Relaxed structures: Ag6TeO6

Films of Ag6TeO6 with (11-20) faces were cut to different thicknesses. Each has the bulk's composition, and bare surfaces. Indices refer to the conventional cell of the ordered crystal (R-3). The in-plane lattice was held at the bulk's, and all atoms relaxed.

The (11-20) surface of Ag6TeO6 (R-3), 5.1 Å film, relaxed in PBEsol:
13
Lattice="6.0109 0 0 -2.0036 5.9315 0 0 0 17.8681" pbc="T T F"
O 1.098 3.884 7.425
Ag 3.272 0.041 7.536
Ag -0.844 2.963 7.47
O 3.237 2.123 7.6
Ag -1.461 5.554 7.638
O 0.733 1.511 8.73
Te 2.004 2.966 8.934
O 3.275 4.421 9.138
Ag 5.469 0.378 10.231
O 0.77 3.808 10.268
Ag 0.735 5.89 10.332
O 2.91 2.047 10.443
Ag 4.852 2.969 10.398

The (11-20) surface of Ag6TeO6 (R-3), 10.3 Å film, relaxed in PBEsol:
26
Lattice="6.0109 0 0 -2.0036 5.9315 0 0 0 23.0046" pbc="T T F"
Ag 0.688 0.811 6.993
O 0.568 3.503 7.33
O 2.71 2.046 7.402
Ag -1.316 4.056 7.78
Ag 3.931 0.481 7.926
O 2.873 4.675 8.504
Te 1.768 3.074 8.767
O 0.587 1.527 9.218
Ag -0.218 5.774 9.724
O 3.142 2.427 10.053
O 0.789 3.989 10.228
Ag -0.366 1.221 11.086
Ag 4.234 3.829 11.224
Ag 1.776 5.068 11.78
Ag 2.369 1.745 11.919
O -0.789 4.908 12.777
O 4.873 0.539 12.952
Ag 0.218 3.123 13.281
O 1.417 1.439 13.787
Te -1.768 5.823 14.237
O 3.138 4.223 14.501
Ag 4.084 2.484 15.079
Ag 1.316 4.841 15.225
O 5.304 0.92 15.602
O -0.568 5.395 15.674
Ag 1.315 2.155 16.012
